Relaxed surfaces of BaCu2O4 (Cmmm)

Miller indices refer to the conventional cell with roughly a = 5.3 Å, b = 6.9 Å, c = 5.8 Å. A slab's termination, or an adsorbate's site, needn't be the most stable one. Unless it was free, the lattice is the bulk crystal's, which may come from another functional.

A (021) slab (4 Ba, 8 Cu and 16 O atoms), relaxed in r2SCAN+rVV10:
28
Lattice="5.3378 0 0 -2.6689 6.7401 0 0 0 26.005" pbc="T T F"
O -1.331 5.871 8.141
O 1.331 5.871 8.141
Cu 2.669 0.279 8.545
Cu 0 0.236 8.625
Ba 0 3.687 8.654
O 1.336 1.402 9.057
O 4.002 1.402 9.057
O -1.326 4.093 10.968
O 1.326 4.093 10.968
Ba 2.669 1.791 11.486
Cu 2.669 5.203 11.482
Cu 0 5.141 11.623
O -1.341 6.246 12.136
O 1.341 6.246 12.136
O 1.341 2.291 13.869
O 3.997 2.291 13.869
Cu 0 3.396 14.382
Ba 0 0.006 14.519
Cu 2.669 3.334 14.523
O -1.326 4.443 15.037
O 1.326 4.443 15.037
O 1.333 0.394 16.948
O 4.004 0.394 16.948
Cu 2.669 1.56 17.38
Ba 0 4.849 17.351
Cu 0 1.517 17.46
O 1.331 2.665 17.864
O 4.006 2.665 17.864
